Relaxed point defects in RhTaO4 (Pnc2)

Each is one defect in a periodic cell, named by the atoms that it adds and removes. Nearby atoms may have rearranged, and its site needn't be the most stable one. Unless it was free, the lattice is the bulk crystal's, which may come from another functional.

O in place of one Ta atom (O65Rh16Ta15, charge -4, atomic moments summing to 0.9 μB), loosely relaxed in r2SCAN:
96
Lattice="0 9.2783 -5.6165 0 9.2783 5.6165 10.1902 0 -5.6165" pbc="T T T"
O 9.203 8.039 -9.177
O 8.352 5.819 -7.797
O 6.82 8.04 -7.785
O 8.445 10.534 -7.768
Rh 10.086 6.965 -7.695
Ta 7.629 4.634 -6.481
Ta 7.599 9.295 -6.538
Ta 7.679 13.912 -6.545
Ta 2.537 9.265 -6.419
O 5.981 10.383 -6.358
O 9.277 3.569 -6.322
O 5.991 5.712 -6.343
O 4.196 8.215 -6.343
O 9.215 8.235 -6.328
O 9.313 12.87 -6.286
O 8.442 1.067 -4.966
O 8.477 5.721 -4.965
O 6.825 8.229 -4.964
O 8.422 10.402 -4.998
O 6.833 12.874 -4.967
O 8.468 15.003 -4.975
O 6.809 3.55 -4.948
Rh 5.06 4.65 -4.862
O 3.355 5.769 -4.893
O 1.803 8.263 -4.875
Rh 5.09 9.31 -4.876
O 3.37 10.408 -4.945
Rh 5.059 13.918 -4.869
Rh 0.026 9.297 -4.844
Ta 7.635 2.313 -3.715
Ta 7.67 6.983 -3.741
Ta 7.653 11.638 -3.714
Ta 7.613 16.211 -3.727
O 5.991 1.249 -3.565
O 6.064 5.861 -3.592
O 9.298 8.046 -3.555
O 6.015 10.566 -3.555
O 5.959 15.17 -3.552
O 4.144 3.448 -3.487
O 9.279 3.378 -3.516
O 0.963 5.964 -3.455
O 4.275 8.074 -3.526
O 0.884 10.577 -3.514
Ta 2.593 11.541 -3.462
O 4.174 12.738 -3.51
O 9.299 12.693 -3.529
Ta 2.545 7.276 -3.142
O 1.223 8.329 -2.342
O 6.832 3.393 -2.152
O 8.47 5.884 -2.171
O 6.881 8.013 -2.169
O 8.433 10.52 -2.163
O 3.463 10.563 -2.162
O 6.88 12.691 -2.152
O 3.337 1.265 -2.12
Rh 5.062 2.338 -2.075
O 1.697 3.368 -2.146
O 3.44 5.782 -2.12
Rh 5.181 6.894 -2.082
Rh 5.109 11.641 -2.072
O 1.721 12.709 -2.055
O 3.355 15.206 -2.142
Rh 5.075 16.253 -2.064
Rh 0.019 11.58 -1.966
Rh 10.179 11.594 -2.048
O 2.992 8.14 -1.262
Ta 2.479 4.559 -0.864
Ta 7.641 9.279 -0.899
O 5.994 10.321 -0.775
Ta 2.616 14.065 -0.759
O 0.903 1.097 -0.709
O 4.164 3.537 -0.703
O 6.042 5.675 -0.727
O 0.902 5.754 -0.728
O 9.299 8.229 -0.717
O 4.172 12.85 -0.726
O 0.924 15.073 -0.676
O 4.297 7.859 -0.607
O 0.816 10.548 -0.566
O 6.821 8.169 0.614
O 1.747 3.57 0.675
O 3.33 5.705 0.66
Rh 5.049 9.237 0.679
Rh 0.004 9.36 0.695
O 3.458 10.366 0.733
O 1.737 12.861 0.687
Rh 0.027 4.639 0.768
O 1.558 8.196 0.833
Rh 0.062 13.986 0.802
Ta 2.494 7.029 1.838
Ta 2.585 11.503 1.825
O 4.165 8.05 2.105
O 0.891 10.518 2.125
O 0.932 5.812 2.173
O 1.741 8.03 3.528
Rh 0.018 6.965 3.565

Rh in place of one O atom (O63Rh17Ta16, charge +1, atomic moments summing to 2 μB), loosely relaxed in r2SCAN:
96
Lattice="0 9.2783 -5.6165 0 9.2783 5.6165 10.1902 0 -5.6165" pbc="T T T"
O 9.267 7.981 -9.109
O 8.449 5.893 -7.782
O 6.828 8.03 -7.768
O 8.415 10.606 -7.745
Rh 10.183 6.919 -7.615
Rh 10.126 11.75 -7.595
Ta 7.651 4.64 -6.575
Ta 2.57 9.25 -6.595
Ta 7.625 9.294 -6.562
Ta 7.579 13.94 -6.609
O 9.262 3.545 -6.269
O 6.022 5.706 -6.269
O 4.187 8.204 -6.266
O 9.273 8.233 -6.313
O 6 10.356 -6.267
O 9.183 12.933 -6.158
O 8.485 1.032 -4.971
O 6.821 3.569 -4.97
O 3.382 5.685 -4.97
O 8.479 5.696 -4.972
O 1.741 8.138 -5.012
O 6.822 8.233 -4.969
O 8.479 10.344 -4.967
O 6.793 12.866 -4.964
O 8.437 14.996 -4.962
Rh 0.021 9.203 -4.887
O 3.334 10.31 -4.949
Rh 5.1 4.628 -4.819
Rh 5.089 9.286 -4.802
Rh 5.07 13.904 -4.806
Rh 10.171 13.952 -4.778
Ta 7.624 2.278 -3.81
Ta 2.576 6.918 -3.781
Ta 7.637 6.954 -3.79
Ta 7.648 11.617 -3.786
Ta 7.6 16.223 -3.773
Ta 2.588 11.606 -3.747
O 6.003 1.246 -3.473
O 4.168 3.384 -3.471
O 9.244 3.419 -3.471
O 6.013 5.881 -3.48
O 9.271 8.009 -3.512
O 6.036 10.534 -3.456
O 5.99 15.155 -3.465
O 0.943 5.879 -3.438
O 4.163 8.032 -3.449
O 4.188 12.644 -3.438
O 9.276 12.674 -3.44
Rh 0.827 9.828 -2.803
O 3.365 1.254 -2.152
O 6.809 3.388 -2.185
O 8.446 5.878 -2.188
O 6.797 8.01 -2.188
O 8.457 10.537 -2.162
O 1.724 12.672 -2.173
O 6.862 12.68 -2.172
O 1.723 3.365 -2.133
O 3.359 5.872 -2.143
Rh 10.172 6.922 -2.058
O 1.73 7.98 -2.131
O 3.475 10.573 -2.103
O 3.369 15.182 -2.144
Rh 5.088 2.319 -2.01
Rh 5.089 6.936 -2.018
Rh 5.147 11.609 -1.976
Rh 10.186 11.581 -2.002
Rh 5.1 16.234 -2.004
Ta 7.647 9.254 -0.99
Ta 2.543 13.924 -0.961
Ta 2.546 4.629 -0.934
Ta 2.67 9.302 -0.916
O 9.195 8.125 -0.79
O 0.915 1.036 -0.658
O 4.169 3.552 -0.655
O 0.914 5.684 -0.654
O 4.198 8.157 -0.66
O 0.942 10.369 -0.653
O 4.17 12.846 -0.655
O 0.899 14.967 -0.67
O 5.981 5.727 -0.619
O 6.03 10.353 -0.636
O 1.746 8.217 0.638
O 6.818 8.229 0.645
O 1.693 3.494 0.674
O 3.333 5.665 0.672
O 3.358 10.347 0.675
O 1.71 12.871 0.664
Rh 0 4.614 0.797
Rh 0.008 9.27 0.784
Rh 5.093 9.278 0.804
Ta 2.534 6.962 1.854
Ta 2.52 11.629 1.875
O 0.94 5.853 2.131
O 0.92 10.516 2.144
O 4.173 8.016 2.151
O 1.71 8.009 3.453

Rh in place of one O atom (O63Rh17Ta16, charge +3), loosely relaxed in r2SCAN:
96
Lattice="0 9.2783 -5.6165 0 9.2783 5.6165 10.1902 0 -5.6165" pbc="T T T"
Rh 10.177 9.199 -10.542
O 9.32 7.991 -9.101
O 8.454 5.852 -7.821
O 6.862 8.025 -7.785
O 8.571 10.47 -7.761
Rh 10.189 11.752 -7.585
Ta 7.63 4.615 -6.609
Ta 2.552 9.303 -6.565
Ta 7.623 13.925 -6.631
Ta 7.542 9.246 -6.481
O 9.257 3.546 -6.282
O 6.031 5.707 -6.285
O 4.174 8.215 -6.27
O 5.996 10.374 -6.285
O 9.21 8.12 -6.218
O 9.282 13.01 -6.25
O 8.46 1.015 -4.995
O 6.814 3.543 -4.997
O 3.414 5.707 -4.959
O 8.468 5.653 -4.992
O 1.735 8.19 -4.976
O 8.466 10.345 -4.974
O 6.843 12.894 -4.992
O 8.474 15.043 -4.989
O 6.791 8.215 -4.949
O 3.321 10.345 -4.909
Rh 5.111 13.947 -4.856
Rh 5.114 4.624 -4.831
Rh 10.187 4.598 -4.827
Rh 5.069 9.291 -4.8
Rh 10.183 9.268 -4.82
Ta 7.648 2.304 -3.839
Ta 7.678 6.912 -3.793
Ta 2.59 6.952 -3.802
Ta 7.648 11.621 -3.79
Ta 7.571 16.205 -3.799
Ta 2.686 11.713 -3.704
O 6.03 1.235 -3.461
O 4.188 3.397 -3.479
O 9.267 3.367 -3.5
O 6.036 5.868 -3.487
O 9.284 8.019 -3.501
O 6.01 10.54 -3.472
O 4.225 12.727 -3.489
O 9.256 12.691 -3.472
O 5.996 15.171 -3.481
O 0.972 5.869 -3.431
O 4.173 8.046 -3.445
Rh 0.101 9.366 -2.352
O 6.883 3.31 -2.172
O 8.473 5.899 -2.202
O 6.829 8.001 -2.195
O 8.455 10.554 -2.187
O 6.785 12.634 -2.171
O 1.766 12.702 -2.167
O 3.367 1.283 -2.139
O 1.721 3.397 -2.115
O 3.346 5.936 -2.135
O 1.682 8.075 -2.134
O 3.289 10.515 -2.148
O 3.387 15.194 -2.133
Rh 5.103 2.324 -2.026
Rh 0.008 6.814 -1.978
Rh 5.124 6.935 -2.038
Rh 5.081 11.578 -2.006
Rh 10.181 11.599 -2.025
Rh 5.1 16.26 -2.004
Ta 7.631 9.279 -1.022
Ta 2.585 4.653 -0.931
Ta 2.56 13.946 -0.929
O 9.263 8.212 -0.801
Ta 2.723 9.247 -0.813
O 0.913 1.072 -0.673
O 4.194 3.573 -0.673
O 6.024 5.729 -0.673
O 4.237 8.144 -0.675
O 0.878 10.327 -0.741
O 5.996 10.345 -0.68
O 4.165 12.838 -0.661
O 0.937 15.022 -0.652
O 0.919 5.668 -0.632
O 6.822 8.23 0.629
O 1.706 3.504 0.695
O 3.351 5.686 0.674
O 1.738 8.209 0.65
O 3.345 10.375 0.683
O 1.721 12.887 0.669
Rh 5.107 9.291 0.808
Rh 0.008 13.979 0.817
Ta 2.534 6.953 1.9
Ta 2.515 11.666 1.92
O 0.937 5.854 2.127
O 4.179 8.037 2.145
O 0.919 10.536 2.108
O 1.733 8.037 3.463
Rh 0.012 6.956 3.568

Rh in place of one O atom (O63Rh17Ta16, charge +5, atomic moments summing to 1.9 μB), loosely relaxed in r2SCAN:
96
Lattice="0 9.2783 -5.6165 0 9.2783 5.6165 10.1902 0 -5.6165" pbc="T T T"
Rh 10.186 9.221 -10.554
O 9.344 8.01 -9.114
O 8.466 5.852 -7.822
O 6.874 8.023 -7.781
O 8.532 10.485 -7.762
Rh 10.149 11.766 -7.605
Ta 7.634 4.621 -6.615
Ta 2.583 9.281 -6.598
Ta 7.617 13.931 -6.613
Ta 7.511 9.255 -6.465
O 9.269 3.541 -6.262
O 6.031 5.705 -6.281
O 4.18 8.216 -6.263
O 5.988 10.393 -6.276
O 9.252 8.168 -6.245
O 9.292 12.943 -6.217
O 8.47 1.03 -4.995
O 6.809 3.552 -4.997
O 3.398 5.702 -4.986
O 8.479 5.653 -4.992
O 1.732 8.203 -4.992
O 8.463 10.336 -4.965
O 6.852 12.895 -4.979
O 8.484 15.033 -4.975
O 6.802 8.199 -4.944
O 3.329 10.34 -4.929
Rh 5.124 13.957 -4.855
Rh 5.106 4.63 -4.834
Rh 5.075 9.289 -4.792
Rh 10.187 9.274 -4.801
Ta 7.605 2.288 -3.849
Ta 7.681 6.897 -3.784
Ta 2.587 6.95 -3.829
Ta 7.651 11.615 -3.786
Ta 7.571 16.204 -3.798
Ta 2.741 11.728 -3.733
O 6.012 1.239 -3.459
O 4.183 3.406 -3.473
O 9.286 3.376 -3.5
O 6.031 5.864 -3.483
O 9.289 8.009 -3.488
O 6.019 10.532 -3.456
O 4.262 12.745 -3.485
O 6.001 15.174 -3.474
O 0.966 5.857 -3.443
O 4.173 8.037 -3.45
O 9.277 12.672 -3.439
Rh 0.037 9.368 -2.33
O 6.894 3.324 -2.173
O 3.333 5.946 -2.151
O 8.488 5.877 -2.185
O 6.831 7.99 -2.192
O 1.656 8.097 -2.151
O 3.285 10.522 -2.166
O 8.467 10.545 -2.171
O 6.795 12.627 -2.162
O 1.747 12.676 -2.201
O 3.375 1.29 -2.147
O 1.722 3.389 -2.124
O 3.381 15.201 -2.145
Rh 5.099 2.343 -2.02
Rh 0.021 6.809 -1.988
Rh 5.118 6.935 -2.043
Rh 5.088 11.579 -1.999
Rh 5.102 16.255 -2.003
Ta 2.587 4.649 -0.957
Ta 7.613 9.278 -1.028
Ta 2.552 13.935 -0.966
O 9.264 8.193 -0.759
Ta 2.713 9.249 -0.839
O 4.198 3.583 -0.662
O 6.027 5.73 -0.682
O 4.23 8.15 -0.68
O 0.852 10.337 -0.737
O 5.994 10.343 -0.666
O 4.162 12.844 -0.662
O 0.903 1.096 -0.629
O 0.911 5.669 -0.623
O 0.924 15.001 -0.645
O 1.736 8.217 0.644
O 6.824 8.233 0.633
O 1.718 12.874 0.645
O 1.718 3.514 0.693
O 3.356 5.691 0.656
O 3.34 10.369 0.669
Rh 0.004 4.597 0.796
Rh 5.097 9.282 0.81
Rh 0.009 13.95 0.819
Ta 2.539 6.952 1.868
Ta 2.522 11.663 1.892
O 0.929 5.861 2.146
O 0.915 10.541 2.145
O 4.174 8.035 2.159
O 1.717 8.044 3.46
Rh 0.01 6.953 3.587
Rh 0 11.591 3.624

Rh in place of one O atom (O63Rh17Ta16, charge -1), loosely relaxed in r2SCAN:
96
Lattice="0 9.2783 -5.6165 0 9.2783 5.6165 10.1902 0 -5.6165" pbc="T T T"
O 9.278 7.962 -9.114
O 8.438 5.897 -7.76
O 6.828 8.038 -7.753
O 8.409 10.602 -7.719
Rh 10.098 11.792 -7.586
Ta 2.541 9.266 -6.565
Ta 7.558 13.938 -6.59
Ta 7.65 4.648 -6.532
Ta 7.634 9.294 -6.54
O 9.267 3.554 -6.287
O 6.014 5.718 -6.27
O 4.187 8.206 -6.284
O 9.277 8.227 -6.319
O 5.996 10.349 -6.281
O 9.152 12.98 -6.144
O 6.833 3.56 -4.957
O 3.394 5.672 -4.965
O 8.472 5.721 -4.955
O 1.745 8.073 -5.047
O 6.824 8.233 -4.955
O 3.327 10.298 -4.958
O 8.469 10.355 -4.953
O 6.781 12.861 -4.95
O 8.431 15.01 -4.951
O 8.508 1.033 -4.937
Rh 0.042 9.143 -4.901
Rh 5.105 4.619 -4.821
Rh 5.085 9.285 -4.816
Rh 5.048 13.881 -4.79
Rh 10.171 13.969 -4.782
Ta 7.66 2.283 -3.771
Ta 2.579 6.912 -3.767
Ta 7.642 11.625 -3.754
Ta 7.627 6.969 -3.744
Ta 2.484 11.527 -3.696
Ta 7.602 16.223 -3.744
O 6.005 1.25 -3.488
O 4.173 3.372 -3.483
O 9.217 3.455 -3.5
O 6.016 5.87 -3.477
O 4.167 8.031 -3.46
O 9.277 8.007 -3.533
O 6.033 10.539 -3.477
O 9.276 12.691 -3.458
O 5.984 15.149 -3.469
O 0.953 5.861 -3.429
O 4.15 12.617 -3.434
Rh 0.904 9.833 -2.744
O 3.353 1.236 -2.172
O 6.794 3.382 -2.168
O 8.439 5.876 -2.177
O 6.796 8.031 -2.165
O 1.713 12.695 -2.157
O 6.875 12.715 -2.167
O 3.369 15.19 -2.154
O 1.732 3.363 -2.146
O 3.389 5.826 -2.138
Rh 10.18 6.913 -2.084
O 1.771 7.9 -2.145
O 3.524 10.586 -2.1
O 8.446 10.554 -2.148
Rh 5.081 2.3 -2.021
Rh 0.001 6.908 -2
Rh 5.088 6.945 -2.013
Rh 5.155 11.626 -1.993
Rh 10.185 11.591 -2.018
Rh 5.097 16.243 -2.009
Ta 2.638 9.313 -0.964
Ta 2.549 13.929 -0.968
Ta 2.553 4.604 -0.918
O 9.181 8.119 -0.871
Ta 7.678 9.26 -0.933
O 0.921 1.036 -0.7
O 0.93 5.683 -0.664
O 4.19 8.169 -0.671
O 6.042 10.367 -0.651
O 4.178 12.853 -0.663
O 0.907 14.976 -0.681
O 4.166 3.521 -0.65
O 5.968 5.739 -0.598
O 0.929 10.41 -0.648
O 1.743 8.232 0.62
O 3.365 10.356 0.649
O 1.689 3.484 0.667
O 3.33 5.665 0.678
O 6.827 8.23 0.665
O 1.713 12.877 0.664
Rh 0 4.625 0.781
Rh 0.007 9.283 0.771
Rh 5.097 9.288 0.784
Ta 2.534 6.984 1.841
Ta 2.528 11.613 1.855
O 0.954 5.85 2.107
O 4.181 8.019 2.132
O 0.913 10.523 2.128
O 1.717 8.008 3.432

Rh in place of one O atom (O63Rh17Ta16, charge +2, atomic moments summing to 1 μB), loosely relaxed in r2SCAN:
96
Lattice="0 9.2783 -5.6165 0 9.2783 5.6165 10.1902 0 -5.6165" pbc="T T T"
O 9.266 7.979 -9.104
O 8.45 5.891 -7.787
O 6.827 8.025 -7.771
O 8.419 10.606 -7.75
Rh 10.185 6.918 -7.614
Rh 10.129 11.753 -7.593
Ta 7.653 4.637 -6.586
Ta 2.568 9.25 -6.6
Ta 7.627 9.292 -6.574
Ta 7.578 13.941 -6.615
O 9.267 3.544 -6.262
O 6.017 5.706 -6.261
O 4.191 8.203 -6.258
O 9.275 8.233 -6.308
O 5.999 10.356 -6.26
O 9.181 12.93 -6.156
O 8.483 1.032 -4.979
O 6.822 3.572 -4.975
O 3.381 5.684 -4.972
O 8.479 5.696 -4.979
O 1.74 8.138 -5.012
O 6.821 8.234 -4.975
O 8.479 10.342 -4.972
O 6.79 12.866 -4.966
O 8.438 14.991 -4.965
Rh 0.015 9.198 -4.894
O 3.333 10.309 -4.948
Rh 5.101 4.629 -4.819
Rh 5.09 9.287 -4.8
Rh 5.071 13.909 -4.803
Rh 10.169 13.947 -4.777
Ta 7.624 2.278 -3.817
Ta 2.574 6.919 -3.784
Ta 7.635 6.952 -3.803
Ta 2.596 11.611 -3.751
Ta 7.648 11.616 -3.799
Ta 7.603 16.226 -3.784
O 6.004 1.245 -3.468
O 4.174 3.388 -3.464
O 9.248 3.421 -3.469
O 6.009 5.877 -3.474
O 9.274 8.005 -3.501
O 5.987 15.158 -3.456
O 0.94 5.873 -3.436
O 4.165 8.033 -3.446
O 6.033 10.532 -3.447
O 4.194 12.649 -3.433
O 9.28 12.675 -3.435
Rh 0.81 9.825 -2.806
O 3.365 1.254 -2.152
O 6.81 3.385 -2.187
O 8.443 5.881 -2.193
O 6.796 8.011 -2.195
O 8.459 10.537 -2.17
O 1.722 12.678 -2.176
O 6.864 12.675 -2.177
O 1.725 3.365 -2.135
O 3.359 5.875 -2.145
Rh 10.17 6.919 -2.052
O 1.728 7.985 -2.134
O 3.468 10.578 -2.104
O 3.367 15.18 -2.145
Rh 5.089 2.318 -2.007
Rh 5.09 6.937 -2.017
Rh 5.146 11.608 -1.974
Rh 10.187 11.583 -2.002
Rh 5.099 16.232 -1.998
Ta 7.643 9.254 -1.004
Ta 2.544 13.924 -0.963
Ta 2.549 4.629 -0.94
Ta 2.67 9.303 -0.915
O 9.195 8.122 -0.782
O 0.913 1.041 -0.654
O 0.914 5.685 -0.65
O 4.202 8.16 -0.658
O 0.894 14.97 -0.659
O 4.173 3.553 -0.649
O 5.979 5.729 -0.618
O 0.94 10.363 -0.648
O 6.028 10.356 -0.628
O 4.176 12.843 -0.647
O 1.746 8.218 0.639
O 6.819 8.23 0.639
O 1.695 3.499 0.674
O 3.333 5.668 0.67
O 3.361 10.347 0.676
O 1.712 12.869 0.661
Rh 0.002 4.616 0.799
Rh 0.007 9.268 0.789
Rh 5.095 9.277 0.807
Ta 2.536 6.963 1.848
Ta 2.523 11.627 1.871
O 0.933 5.856 2.139
O 4.177 8.016 2.161
O 0.918 10.516 2.151
O 1.709 8.007 3.454

Rh in place of one O atom (O63Rh17Ta16, charge +4, atomic moments summing to 1 μB), loosely relaxed in r2SCAN:
96
Lattice="0 9.2783 -5.6165 0 9.2783 5.6165 10.1902 0 -5.6165" pbc="T T T"
Rh 10.183 9.216 -10.536
O 9.333 8.008 -9.103
O 8.458 5.857 -7.818
O 6.869 8.03 -7.78
O 8.537 10.485 -7.754
Rh 10.162 11.758 -7.604
Ta 7.634 4.62 -6.605
Ta 2.559 9.297 -6.59
Ta 7.618 13.926 -6.608
Ta 7.515 9.253 -6.457
O 9.261 3.549 -6.274
O 6.03 5.707 -6.285
O 4.176 8.218 -6.267
O 5.989 10.39 -6.283
O 9.241 8.152 -6.239
O 9.295 12.961 -6.233
O 8.465 1.027 -4.988
O 6.807 3.55 -4.994
O 3.398 5.704 -4.98
O 8.476 5.653 -4.986
O 1.733 8.2 -4.986
O 8.465 10.34 -4.963
O 6.854 12.894 -4.979
O 8.48 15.041 -4.977
O 6.802 8.198 -4.939
O 3.335 10.34 -4.927
Rh 5.121 13.953 -4.857
Rh 5.105 4.629 -4.834
Rh 5.076 9.285 -4.798
Rh 10.187 9.27 -4.807
Ta 7.616 2.297 -3.842
Ta 7.682 6.896 -3.773
Ta 2.588 6.952 -3.822
Ta 7.654 11.615 -3.774
Ta 7.569 16.205 -3.789
Ta 2.73 11.72 -3.73
O 6.015 1.241 -3.463
O 4.182 3.403 -3.478
O 9.274 3.372 -3.499
O 6.031 5.866 -3.487
O 4.174 8.038 -3.453
O 9.289 8.012 -3.495
O 6.017 10.534 -3.466
O 4.254 12.739 -3.49
O 9.268 12.688 -3.457
O 5.999 15.172 -3.479
O 0.963 5.865 -3.446
Rh 0.045 9.368 -2.324
O 6.888 3.324 -2.169
O 8.485 5.88 -2.182
O 6.833 7.991 -2.187
O 3.285 10.515 -2.166
O 8.463 10.547 -2.174
O 6.792 12.629 -2.161
O 1.756 12.676 -2.195
O 3.372 1.29 -2.147
O 1.722 3.397 -2.124
O 3.334 5.945 -2.147
O 1.661 8.096 -2.146
O 3.387 15.195 -2.141
Rh 5.098 2.339 -2.024
Rh 0.017 6.812 -1.986
Rh 5.119 6.935 -2.042
Rh 5.085 11.575 -2.003
Rh 10.188 11.597 -2.012
Rh 5.1 16.26 -2.002
Ta 7.628 9.274 -1.016
Ta 2.555 13.933 -0.956
Ta 2.583 4.653 -0.947
O 9.271 8.207 -0.777
Ta 2.716 9.249 -0.829
O 0.917 1.081 -0.655
O 4.197 3.58 -0.668
O 6.025 5.728 -0.684
O 4.232 8.148 -0.681
O 0.86 10.335 -0.732
O 5.997 10.342 -0.676
O 4.161 12.839 -0.666
O 0.929 15.004 -0.654
O 0.916 5.666 -0.631
O 1.739 8.212 0.644
O 6.823 8.231 0.635
O 1.716 3.506 0.691
O 3.358 5.687 0.663
O 3.342 10.373 0.671
O 1.719 12.879 0.65
Rh 0.004 4.596 0.796
Rh 5.1 9.288 0.805
Rh 0.008 13.96 0.815
Ta 2.54 6.953 1.882
Ta 2.516 11.665 1.904
O 0.937 5.856 2.138
O 4.176 8.037 2.149
O 0.921 10.534 2.128
O 1.727 8.034 3.457
Rh 0.014 6.952 3.578

Rh in place of one Ta atom (O64Rh17Ta15, charge -2), loosely relaxed in r2SCAN:
96
Lattice="0 9.2783 -5.6165 0 9.2783 5.6165 10.1902 0 -5.6165" pbc="T T T"
O 9.284 8.034 -9.102
O 8.46 5.892 -7.738
O 6.833 8.03 -7.745
O 8.458 10.541 -7.75
Ta 2.547 9.281 -6.633
Ta 7.642 4.641 -6.531
Ta 7.643 9.294 -6.537
Ta 7.642 13.919 -6.549
O 9.274 3.566 -6.279
O 6.009 5.713 -6.28
O 4.172 8.222 -6.307
O 9.284 8.237 -6.311
O 6.003 10.355 -6.308
O 9.276 12.852 -6.291
O 3.345 5.724 -4.965
O 1.731 8.217 -5.029
O 3.362 10.344 -5.029
O 8.45 1.059 -4.946
O 6.818 3.578 -4.942
O 8.466 5.705 -4.941
O 6.833 8.223 -4.947
Rh 10.18 9.322 -4.853
O 8.434 10.373 -4.945
O 6.838 12.853 -4.945
O 8.446 14.986 -4.944
Rh 5.065 4.642 -4.826
Rh 0.004 9.28 -4.84
Rh 5.089 9.281 -4.841
Rh 5.101 13.903 -4.824
Rh 10.181 13.936 -4.824
Ta 7.654 2.327 -3.738
Ta 2.516 7.039 -3.699
Ta 7.629 6.955 -3.738
Ta 2.575 11.522 -3.699
Ta 7.628 11.608 -3.71
Ta 7.655 16.231 -3.71
O 6.016 1.266 -3.494
O 4.137 3.392 -3.473
O 9.276 3.393 -3.493
O 0.922 5.889 -3.482
O 6.006 5.891 -3.493
O 4.185 8.04 -3.488
O 9.265 8.02 -3.491
O 0.907 10.521 -3.488
O 5.998 10.529 -3.488
O 4.169 12.673 -3.479
O 9.265 12.677 -3.477
O 6.017 15.163 -3.478
O 3.359 1.267 -2.211
O 1.717 3.365 -2.191
O 1.719 8.057 -2.232
O 3.374 10.504 -2.232
O 3.377 15.195 -2.191
O 6.824 3.388 -2.138
O 3.362 5.876 -2.149
O 8.459 5.894 -2.137
O 6.825 8.019 -2.134
O 8.45 10.53 -2.128
O 1.73 12.685 -2.149
O 6.824 12.669 -2.123
Rh 5.082 2.329 -2.036
Rh 0.031 6.983 -2.019
Rh 5.07 6.988 -1.999
Rh 0.023 11.573 -1.998
Rh 5.062 11.578 -2.019
Rh 10.187 11.595 -2.02
Rh 5.095 16.244 -2.02
Ta 2.533 4.588 -0.976
Ta 2.561 13.973 -0.976
Rh 2.547 9.28 -0.869
Ta 7.64 9.266 -0.92
O 0.92 1.059 -0.691
O 4.179 3.562 -0.664
O 0.953 5.722 -0.662
O 6.005 5.706 -0.676
O 9.279 8.204 -0.689
O 5.999 10.322 -0.696
O 4.139 12.835 -0.659
O 0.914 14.997 -0.666
O 4.16 8.073 -0.569
O 0.934 10.487 -0.569
O 3.381 5.664 0.639
O 1.663 8.217 0.627
O 3.431 10.342 0.628
O 1.712 12.896 0.639
O 1.747 3.558 0.65
O 6.85 8.187 0.671
Rh 0.027 4.641 0.789
Rh 5.103 9.237 0.763
Ta 2.558 6.98 1.742
Ta 2.535 11.58 1.741
O 0.954 5.893 2.141
O 4.17 8.027 2.148
O 0.922 10.536 2.146
O 1.735 8.015 3.406
Rh 0.01 6.955 3.581

Rh in place of one Ta atom (O64Rh17Ta15, charge -1, atomic moments summing to 1 μB), loosely relaxed in r2SCAN:
96
Lattice="0 9.2783 -5.6165 0 9.2783 5.6165 10.1902 0 -5.6165" pbc="T T T"
O 9.285 8.037 -9.094
O 6.829 8.027 -7.751
O 8.455 10.539 -7.759
O 8.464 5.9 -7.743
Ta 2.547 9.28 -6.629
Ta 7.641 13.921 -6.55
Ta 7.642 4.641 -6.549
Ta 7.636 9.291 -6.547
O 9.274 3.566 -6.281
O 6.01 5.713 -6.282
O 4.17 8.218 -6.301
O 9.284 8.231 -6.29
O 6.007 10.354 -6.3
O 9.273 12.843 -6.29
O 3.334 5.709 -4.959
O 1.726 8.221 -5.022
O 6.833 8.217 -4.951
O 3.367 10.34 -5.022
O 8.451 1.066 -4.95
O 6.818 3.587 -4.944
O 8.468 5.697 -4.944
O 8.442 10.363 -4.949
O 6.832 12.856 -4.947
O 8.452 14.983 -4.946
Rh 5.069 4.652 -4.823
Rh 0.002 9.285 -4.837
Rh 5.091 9.275 -4.837
Rh 10.188 9.318 -4.845
Rh 5.102 13.915 -4.824
Rh 10.182 13.924 -4.824
Ta 7.641 2.329 -3.749
Ta 2.509 7.03 -3.716
Ta 7.642 6.953 -3.749
Ta 2.585 11.531 -3.716
Ta 7.626 11.604 -3.722
Ta 7.657 16.236 -3.722
O 6.009 1.255 -3.493
O 4.151 3.402 -3.465
O 9.28 3.382 -3.474
O 0.92 5.885 -3.473
O 6.005 5.902 -3.475
O 4.187 8.027 -3.497
O 9.274 8.033 -3.489
O 0.905 10.536 -3.498
O 5.997 10.526 -3.479
O 4.171 12.678 -3.471
O 9.262 12.672 -3.476
O 6.02 15.169 -3.477
O 3.366 1.271 -2.195
O 1.719 3.373 -2.184
O 1.722 8.059 -2.227
O 3.372 10.503 -2.227
O 3.373 15.187 -2.184
O 6.826 3.388 -2.14
O 3.368 5.89 -2.148
O 8.458 5.894 -2.14
O 6.83 8.022 -2.144
O 8.453 10.533 -2.134
O 1.724 12.67 -2.148
O 6.819 12.661 -2.128
Rh 5.089 2.33 -2.028
Rh 0.033 6.987 -2.009
Rh 5.072 6.996 -2.007
Rh 0.02 11.566 -2.006
Rh 5.06 11.575 -2.009
Rh 5.093 16.244 -2.022
Ta 2.539 4.602 -0.977
Ta 2.555 13.958 -0.977
Rh 2.548 9.281 -0.873
Ta 7.645 9.27 -0.929
O 0.922 1.062 -0.686
O 4.182 3.568 -0.662
O 0.947 5.717 -0.653
O 6.009 5.715 -0.675
O 9.274 8.205 -0.681
O 5.997 10.326 -0.677
O 0.892 10.389 -0.651
O 0.911 14.99 -0.664
O 4.193 8.161 -0.642
O 4.145 12.841 -0.65
O 3.392 5.701 0.634
O 1.678 8.212 0.629
O 3.414 10.35 0.63
O 1.7 12.856 0.632
O 1.759 3.572 0.656
O 6.84 8.198 0.668
Rh 0.025 4.629 0.793
Rh 5.093 9.243 0.773
Ta 2.541 6.966 1.774
Ta 2.553 11.595 1.776
O 0.941 5.884 2.149
O 4.159 8.031 2.148
O 0.933 10.531 2.146
O 1.727 8.012 3.42
Rh 0.004 6.954 3.588
Rh -0.001 11.595 3.595
